Relaxed structures from a DFT study of SiCl2F2 adsorbed on Co/Si-terminated CoSi(100)

They can include metastable forms and reference structures, such as a clean host or a free molecule. Learned potentials proposed many of the starting structures, and made any amorphous part.

A slab (Cl2Co48F2Si49), relaxed in rev-vdW-DF2 with the first 48 atoms held:
101
Lattice="12.4992 0 0 -3.1248 9.3744 0 0 0 25" pbc="T T F"
Co 0 2.219 6
Co 6.25 2.219 6
Co 3.125 5.344 6
Co 9.374 5.344 6
Co 0 8.469 6
Co 6.25 8.469 6
Si 0.983 0 6.055
Si 7.232 0 6.055
Si 4.107 3.125 6.055
Si 10.357 3.125 6.055
Si 0.983 6.25 6.055
Si 7.232 6.25 6.055
Si 4.687 0.58 6.874
Si 10.937 0.58 6.874
Co 2.468 1.562 6.929
Co 8.718 1.562 6.929
Si 1.562 3.704 6.874
Si 7.812 3.704 6.874
Co -0.657 4.687 6.929
Co 5.593 4.687 6.929
Si -1.562 6.829 6.874
Si 4.687 6.829 6.874
Co 2.468 7.812 6.929
Co 8.718 7.812 6.929
Co 4.687 2.468 8.21
Co 10.937 2.468 8.21
Co 1.562 5.593 8.21
Co 7.812 5.593 8.21
Co -1.562 8.718 8.21
Co 4.687 8.718 8.21
Si 0.58 1.562 8.264
Si 6.829 1.562 8.264
Si 3.704 4.687 8.264
Si 9.954 4.687 8.264
Si 0.58 7.812 8.264
Si 6.829 7.812 8.264
Co 5.344 0 9.139
Co 11.594 0 9.139
Si 3.125 0.983 9.084
Si 9.374 0.983 9.084
Co 2.219 3.125 9.139
Co 8.469 3.125 9.139
Si 0 4.107 9.084
Si 6.25 4.107 9.084
Co -0.906 6.25 9.139
Co 5.344 6.25 9.139
Si 3.125 7.232 9.084
Si 9.374 7.232 9.084
Co 0.011 2.217 10.426
Co 6.261 2.212 10.426
Co 3.138 5.35 10.428
Co 9.387 5.34 10.426
Co 0.015 8.466 10.429
Co 6.266 8.464 10.423
Si 4.108 3.124 10.487
Si 10.357 3.123 10.494
Si 7.236 6.246 10.493
Si 0.984 6.252 10.496
Si -2.142 9.371 10.489
Si 4.112 9.373 10.486
Si 4.7 0.568 11.322
Si 10.944 0.569 11.304
Co 2.479 1.541 11.301
Co 8.738 1.534 11.307
Si 1.566 3.698 11.304
Si 7.818 3.692 11.303
Co -0.641 4.662 11.314
Co 5.61 4.657 11.31
Si -1.555 6.818 11.305
Si 4.707 6.818 11.296
Co 2.48 7.804 11.335
Co 8.737 7.785 11.313
Co 4.726 2.485 12.604
Co 10.98 2.488 12.612
Co 1.607 5.613 12.612
Co 7.858 5.609 12.611
Co -1.515 8.742 12.609
Co 4.743 8.734 12.598
Si 0.605 1.55 12.837
Si 6.85 1.531 12.811
Si 3.737 4.661 12.842
Si 9.98 4.664 12.844
Si 0.604 7.79 12.839
Si 6.864 7.792 12.844
Si 3.193 0.958 13.444
Co 2.208 3.076 13.413
Co 8.453 3.064 13.408
Co -0.915 6.198 13.413
Co 5.348 6.192 13.401
Si 3.243 7.165 13.446
Co 8.464 9.322 13.409
Si 9.47 0.944 13.475
Si 0.094 4.072 13.481
Si 6.345 4.061 13.474
Si 9.472 7.196 13.478
Co 2.22 9.293 13.494
Cl 5.684 0.282 15.903
F -0.067 8.389 16.466
F 1.965 6.822 16.569
Si 1.441 8.27 16.921
Cl 1.59 8.589 18.906

A slab (Cl2Co48F2Si49), relaxed in rev-vdW-DF2 with the first 48 atoms held:
101
Lattice="12.4992 0 0 -3.1248 9.3744 0 0 0 25" pbc="T T F"
Co 0 2.219 6
Co 6.25 2.219 6
Co 3.125 5.344 6
Co 9.374 5.344 6
Co 0 8.469 6
Co 6.25 8.469 6
Si 0.983 0 6.055
Si 7.232 0 6.055
Si 4.107 3.125 6.055
Si 10.357 3.125 6.055
Si 0.983 6.25 6.055
Si 7.232 6.25 6.055
Si 4.687 0.58 6.874
Si 10.937 0.58 6.874
Co 2.468 1.562 6.929
Co 8.718 1.562 6.929
Si 1.562 3.704 6.874
Si 7.812 3.704 6.874
Co -0.657 4.687 6.929
Co 5.593 4.687 6.929
Si -1.562 6.829 6.874
Si 4.687 6.829 6.874
Co 2.468 7.812 6.929
Co 8.718 7.812 6.929
Co 4.687 2.468 8.21
Co 10.937 2.468 8.21
Co 1.562 5.593 8.21
Co 7.812 5.593 8.21
Co -1.562 8.718 8.21
Co 4.687 8.718 8.21
Si 0.58 1.562 8.264
Si 6.829 1.562 8.264
Si 3.704 4.687 8.264
Si 9.954 4.687 8.264
Si 0.58 7.812 8.264
Si 6.829 7.812 8.264
Co 5.344 0 9.139
Co 11.594 0 9.139
Si 3.125 0.983 9.084
Si 9.374 0.983 9.084
Co 2.219 3.125 9.139
Co 8.469 3.125 9.139
Si 0 4.107 9.084
Si 6.25 4.107 9.084
Co -0.906 6.25 9.139
Co 5.344 6.25 9.139
Si 3.125 7.232 9.084
Si 9.374 7.232 9.084
Co 0.013 2.215 10.427
Co 6.263 2.224 10.428
Co 3.14 5.341 10.429
Co 9.391 5.339 10.423
Co 0.011 8.467 10.426
Co 6.261 8.462 10.427
Si 4.109 3.127 10.494
Si 10.361 3.121 10.493
Si 0.982 6.247 10.488
Si 7.237 6.249 10.486
Si -2.142 9.373 10.494
Si 4.108 9.372 10.488
Si 4.691 0.573 11.305
Si 10.943 0.566 11.303
Co 2.484 1.538 11.316
Co 8.734 1.531 11.311
Si 1.569 3.693 11.306
Si 7.832 3.693 11.295
Co -0.638 4.66 11.313
Co 5.606 4.679 11.333
Si -1.555 6.819 11.304
Si 4.701 6.817 11.323
Co 2.479 7.791 11.301
Co 8.737 7.783 11.308
Co 4.732 2.489 12.611
Co 10.983 2.483 12.61
Co 1.607 5.617 12.606
Co 7.868 5.609 12.598
Co -1.519 8.738 12.612
Co 4.726 8.732 12.606
Si 0.606 1.54 12.846
Si 6.862 1.535 12.843
Si 3.727 4.667 12.828
Si 9.989 4.668 12.844
Si 0.604 7.8 12.837
Si 6.849 7.777 12.816
Co 2.209 3.075 13.418
Co 8.474 3.066 13.399
Si 6.368 4.039 13.442
Co -0.91 6.198 13.409
Si 3.19 7.206 13.445
Co 2.207 9.327 13.415
Co 8.453 9.313 13.408
Si 3.219 0.949 13.482
Si 9.47 0.935 13.473
Si 0.095 4.073 13.478
Co 5.342 6.164 13.497
Si 9.47 7.193 13.475
Cl 5.629 6.528 15.913
F 5.666 3.65 16.649
Cl 2.889 4.671 16.55
Si 4.837 4.956 16.973
F 5.025 5.292 18.506

A slab (Cl2Co48F2Si49), relaxed in rev-vdW-DF2 with the first 48 atoms held:
101
Lattice="12.4992 0 0 -3.1248 9.3744 0 0 0 25" pbc="T T F"
Co 0 2.219 6
Co 6.25 2.219 6
Co 3.125 5.344 6
Co 9.374 5.344 6
Co 0 8.469 6
Co 6.25 8.469 6
Si 0.983 0 6.055
Si 7.232 0 6.055
Si 4.107 3.125 6.055
Si 10.357 3.125 6.055
Si 0.983 6.25 6.055
Si 7.232 6.25 6.055
Si 4.687 0.58 6.874
Si 10.937 0.58 6.874
Co 2.468 1.562 6.929
Co 8.718 1.562 6.929
Si 1.562 3.704 6.874
Si 7.812 3.704 6.874
Co -0.657 4.687 6.929
Co 5.593 4.687 6.929
Si -1.562 6.829 6.874
Si 4.687 6.829 6.874
Co 2.468 7.812 6.929
Co 8.718 7.812 6.929
Co 4.687 2.468 8.21
Co 10.937 2.468 8.21
Co 1.562 5.593 8.21
Co 7.812 5.593 8.21
Co -1.562 8.718 8.21
Co 4.687 8.718 8.21
Si 0.58 1.562 8.264
Si 6.829 1.562 8.264
Si 3.704 4.687 8.264
Si 9.954 4.687 8.264
Si 0.58 7.812 8.264
Si 6.829 7.812 8.264
Co 5.344 0 9.139
Co 11.594 0 9.139
Si 3.125 0.983 9.084
Si 9.374 0.983 9.084
Co 2.219 3.125 9.139
Co 8.469 3.125 9.139
Si 0 4.107 9.084
Si 6.25 4.107 9.084
Co -0.906 6.25 9.139
Co 5.344 6.25 9.139
Si 3.125 7.232 9.084
Si 9.374 7.232 9.084
Co 0.011 2.217 10.426
Co 6.261 2.212 10.427
Co 3.138 5.349 10.428
Co 9.387 5.34 10.427
Co 0.015 8.466 10.43
Co 6.266 8.465 10.423
Si 4.108 3.123 10.487
Si 10.358 3.123 10.493
Si 7.236 6.247 10.492
Si 0.984 6.252 10.496
Si -2.142 9.371 10.49
Si 4.112 9.373 10.486
Si 4.7 0.568 11.322
Si 10.945 0.569 11.304
Co 2.48 1.541 11.302
Co 8.737 1.534 11.309
Si 1.566 3.699 11.304
Si 7.819 3.692 11.302
Co -0.64 4.662 11.314
Co 5.609 4.658 11.307
Si -1.556 6.818 11.305
Si 4.706 6.82 11.296
Co 2.481 7.804 11.335
Co 8.738 7.785 11.313
Co 4.727 2.483 12.605
Co 10.98 2.489 12.612
Co 1.607 5.614 12.614
Co 7.859 5.611 12.609
Co -1.515 8.742 12.611
Co 4.742 8.735 12.6
Si 6.849 1.528 12.816
Si 0.605 1.55 12.837
Si 3.738 4.66 12.84
Si 9.98 4.664 12.843
Si 0.603 7.79 12.836
Si 6.864 7.793 12.845
Si 3.193 0.959 13.447
Co 2.207 3.078 13.412
Co 8.452 3.064 13.406
Co -0.916 6.198 13.414
Co 5.348 6.193 13.399
Si 3.243 7.163 13.445
Co 8.465 9.322 13.408
Si 9.472 0.941 13.472
Si 0.093 4.072 13.48
Si 6.343 4.066 13.463
Si 9.472 7.196 13.478
Co 2.215 9.297 13.497
Cl 2.384 9.25 15.979
F 4.683 2.704 16.424
F 7.209 2.251 16.523
Si 5.785 1.684 16.911
Cl 5.667 1.448 18.911

A slab (Cl2Co48F2Si49), relaxed in rev-vdW-DF2 with the first 48 atoms held:
101
Lattice="12.4992 0 0 -3.1248 9.3744 0 0 0 25" pbc="T T F"
Co 0 2.219 6
Co 6.25 2.219 6
Co 3.125 5.344 6
Co 9.374 5.344 6
Co 0 8.469 6
Co 6.25 8.469 6
Si 0.983 0 6.055
Si 7.232 0 6.055
Si 4.107 3.125 6.055
Si 10.357 3.125 6.055
Si 0.983 6.25 6.055
Si 7.232 6.25 6.055
Si 4.687 0.58 6.874
Si 10.937 0.58 6.874
Co 2.468 1.562 6.929
Co 8.718 1.562 6.929
Si 1.562 3.704 6.874
Si 7.812 3.704 6.874
Co -0.657 4.687 6.929
Co 5.593 4.687 6.929
Si -1.562 6.829 6.874
Si 4.687 6.829 6.874
Co 2.468 7.812 6.929
Co 8.718 7.812 6.929
Co 4.687 2.468 8.21
Co 10.937 2.468 8.21
Co 1.562 5.593 8.21
Co 7.812 5.593 8.21
Co -1.562 8.718 8.21
Co 4.687 8.718 8.21
Si 0.58 1.562 8.264
Si 6.829 1.562 8.264
Si 3.704 4.687 8.264
Si 9.954 4.687 8.264
Si 0.58 7.812 8.264
Si 6.829 7.812 8.264
Co 5.344 0 9.139
Co 11.594 0 9.139
Si 3.125 0.983 9.084
Si 9.374 0.983 9.084
Co 2.219 3.125 9.139
Co 8.469 3.125 9.139
Si 0 4.107 9.084
Si 6.25 4.107 9.084
Co -0.906 6.25 9.139
Co 5.344 6.25 9.139
Si 3.125 7.232 9.084
Si 9.374 7.232 9.084
Co 0.01 2.217 10.426
Co 6.261 2.212 10.427
Co 3.139 5.349 10.427
Co 9.387 5.34 10.427
Co 0.015 8.466 10.429
Co 6.266 8.464 10.423
Si 4.109 3.124 10.487
Si 10.357 3.123 10.494
Si 7.236 6.246 10.493
Si 0.985 6.252 10.494
Si -2.142 9.371 10.49
Si 4.112 9.373 10.486
Si 4.701 0.568 11.322
Si 10.944 0.569 11.305
Co 2.479 1.541 11.299
Co 8.737 1.534 11.308
Si 1.566 3.697 11.303
Si 7.819 3.692 11.303
Co -0.641 4.663 11.315
Co 5.61 4.657 11.31
Si -1.556 6.818 11.306
Si 4.706 6.818 11.297
Co 2.482 7.803 11.334
Co 8.737 7.785 11.314
Co 4.727 2.486 12.604
Co 10.98 2.488 12.612
Co 1.607 5.611 12.607
Co 7.858 5.609 12.612
Co -1.516 8.742 12.609
Co 4.741 8.735 12.6
Si 0.604 1.549 12.838
Si 6.849 1.53 12.815
Si 3.737 4.661 12.841
Si 9.98 4.664 12.846
Si 0.604 7.79 12.831
Si 6.863 7.793 12.844
Si 3.194 0.959 13.44
Co 2.208 3.076 13.411
Co 8.453 3.064 13.408
Co -0.915 6.199 13.417
Co 5.347 6.192 13.402
Si 3.241 7.164 13.448
Co 8.464 9.322 13.41
Si 9.469 0.943 13.475
Si 0.094 4.071 13.479
Si 6.344 4.061 13.474
Si 9.472 7.197 13.48
Co 2.215 9.293 13.495
Cl 5.725 0.21 15.916
F 2.844 0.134 16.621
Cl 0.857 6.777 16.583
Si 1.056 8.741 16.975
F 1.365 8.971 18.509

A slab (Cl2Co48F2Si49), relaxed in rev-vdW-DF2 with the first 48 atoms held:
101
Lattice="12.4992 0 0 -3.1248 9.3744 0 0 0 25" pbc="T T F"
Co 0 2.219 6
Co 6.25 2.219 6
Co 3.125 5.344 6
Co 9.374 5.344 6
Co 0 8.469 6
Co 6.25 8.469 6
Si 0.983 0 6.055
Si 7.232 0 6.055
Si 4.107 3.125 6.055
Si 10.357 3.125 6.055
Si 0.983 6.25 6.055
Si 7.232 6.25 6.055
Si 4.687 0.58 6.874
Si 10.937 0.58 6.874
Co 2.468 1.562 6.929
Co 8.718 1.562 6.929
Si 1.562 3.704 6.874
Si 7.812 3.704 6.874
Co -0.657 4.687 6.929
Co 5.593 4.687 6.929
Si -1.562 6.829 6.874
Si 4.687 6.829 6.874
Co 2.468 7.812 6.929
Co 8.718 7.812 6.929
Co 4.687 2.468 8.21
Co 10.937 2.468 8.21
Co 1.562 5.593 8.21
Co 7.812 5.593 8.21
Co -1.562 8.718 8.21
Co 4.687 8.718 8.21
Si 0.58 1.562 8.264
Si 6.829 1.562 8.264
Si 3.704 4.687 8.264
Si 9.954 4.687 8.264
Si 0.58 7.812 8.264
Si 6.829 7.812 8.264
Co 5.344 0 9.139
Co 11.594 0 9.139
Si 3.125 0.983 9.084
Si 9.374 0.983 9.084
Co 2.219 3.125 9.139
Co 8.469 3.125 9.139
Si 0 4.107 9.084
Si 6.25 4.107 9.084
Co -0.906 6.25 9.139
Co 5.344 6.25 9.139
Si 3.125 7.232 9.084
Si 9.374 7.232 9.084
Co 0.011 2.212 10.427
Co 6.26 2.217 10.426
Co 3.138 5.34 10.427
Co 9.388 5.349 10.428
Co 0.017 8.464 10.423
Co 6.264 8.466 10.428
Si 4.108 3.124 10.494
Si 10.358 3.123 10.488
Si 0.986 6.246 10.493
Si 7.234 6.251 10.494
Si -2.137 9.373 10.486
Si 4.107 9.372 10.488
Si 4.694 0.569 11.304
Si 10.95 0.568 11.323
Co 2.487 1.534 11.308
Co 8.729 1.541 11.301
Si 1.569 3.691 11.303
Si 7.816 3.698 11.305
Co -0.64 4.655 11.311
Co 5.609 4.663 11.316
Si -1.542 6.818 11.295
Si 4.693 6.817 11.306
Co 2.487 7.785 11.313
Co 8.731 7.804 11.332
Co 4.73 2.489 12.612
Co 10.976 2.482 12.606
Co 1.609 5.608 12.61
Co 7.857 5.614 12.611
Co -1.507 8.734 12.599
Co 4.732 8.742 12.606
Si 0.6 1.527 12.817
Si 6.854 1.55 12.837
Si 3.731 4.664 12.846
Si 9.987 4.66 12.843
Si 0.614 7.792 12.845
Si 6.851 7.791 12.827
Si 9.44 0.956 13.445
Co 2.203 3.063 13.408
Co 8.457 3.077 13.415
Co -0.9 6.191 13.398
Co 5.334 6.2 13.419
Si 9.493 7.163 13.441
Co 2.215 9.323 13.409
Si 3.221 0.943 13.475
Si 0.095 4.059 13.473
Si 6.344 4.074 13.482
Si 3.22 7.197 13.478
Co 8.466 9.287 13.497
Cl 11.874 0.264 15.919
Cl 6.007 7.78 16.544
F 8.783 6.756 16.635
Si 7.955 8.061 16.968
F 8.144 8.386 18.503

A slab (Cl2Co48F2Si49), relaxed in rev-vdW-DF2 with the first 48 atoms held:
101
Lattice="12.4992 0 0 -3.1248 9.3744 0 0 0 25" pbc="T T F"
Co 0 2.219 6
Co 6.25 2.219 6
Co 3.125 5.344 6
Co 9.374 5.344 6
Co 0 8.469 6
Co 6.25 8.469 6
Si 0.983 0 6.055
Si 7.232 0 6.055
Si 4.107 3.125 6.055
Si 10.357 3.125 6.055
Si 0.983 6.25 6.055
Si 7.232 6.25 6.055
Si 4.687 0.58 6.874
Si 10.937 0.58 6.874
Co 2.468 1.562 6.929
Co 8.718 1.562 6.929
Si 1.562 3.704 6.874
Si 7.812 3.704 6.874
Co -0.657 4.687 6.929
Co 5.593 4.687 6.929
Si -1.562 6.829 6.874
Si 4.687 6.829 6.874
Co 2.468 7.812 6.929
Co 8.718 7.812 6.929
Co 4.687 2.468 8.21
Co 10.937 2.468 8.21
Co 1.562 5.593 8.21
Co 7.812 5.593 8.21
Co -1.562 8.718 8.21
Co 4.687 8.718 8.21
Si 0.58 1.562 8.264
Si 6.829 1.562 8.264
Si 3.704 4.687 8.264
Si 9.954 4.687 8.264
Si 0.58 7.812 8.264
Si 6.829 7.812 8.264
Co 5.344 0 9.139
Co 11.594 0 9.139
Si 3.125 0.983 9.084
Si 9.374 0.983 9.084
Co 2.219 3.125 9.139
Co 8.469 3.125 9.139
Si 0 4.107 9.084
Si 6.25 4.107 9.084
Co -0.906 6.25 9.139
Co 5.344 6.25 9.139
Si 3.125 7.232 9.084
Si 9.374 7.232 9.084
Co 0.015 2.215 10.424
Co 6.278 2.221 10.42
Co 3.14 5.345 10.42
Co 9.393 5.332 10.421
Co 0.011 8.477 10.431
Co 6.261 8.46 10.424
Si 0.983 0.006 10.505
Si 4.117 3.128 10.482
Si 10.362 3.115 10.498
Si 7.237 6.246 10.49
Si 0.981 6.253 10.479
Si 4.112 9.372 10.484
Si 4.7 0.573 11.299
Si 10.949 0.563 11.302
Co 8.739 1.529 11.31
Co 2.474 1.565 11.344
Si 1.573 3.692 11.319
Si 7.831 3.692 11.3
Co -0.638 4.659 11.309
Co 5.601 4.699 11.338
Si -1.559 6.816 11.305
Si 4.694 6.816 11.322
Co 2.476 7.796 11.298
Co 8.733 7.777 11.308
Co 4.754 2.483 12.578
Co 10.996 2.476 12.622
Co 1.606 5.629 12.585
Co 7.853 5.598 12.601
Co -1.526 8.73 12.62
Co 4.708 8.696 12.596
Si 6.867 1.528 12.841
Si 3.731 4.672 12.761
Si 9.98 4.663 12.844
Si 0.602 7.798 12.842
Si 6.822 7.751 12.831
Si 0.623 1.54 12.902
Co 8.473 3.058 13.405
Co -0.908 6.188 13.412
Co 2.208 9.331 13.419
Co 8.443 9.297 13.4
Si 3.226 0.941 13.468
Si 9.462 0.912 13.458
Co 2.266 3.073 13.501
Si 6.356 4.016 13.468
Si 0.101 4.075 13.451
Si 3.155 7.205 13.468
Si 9.464 7.174 13.468
Co 5.288 6.104 13.716
Cl 2.843 3.662 15.63
Cl 6.258 7.02 15.626
Si 4.504 5.282 15.674
F 5.426 4.373 16.624
F 3.602 6.223 16.613
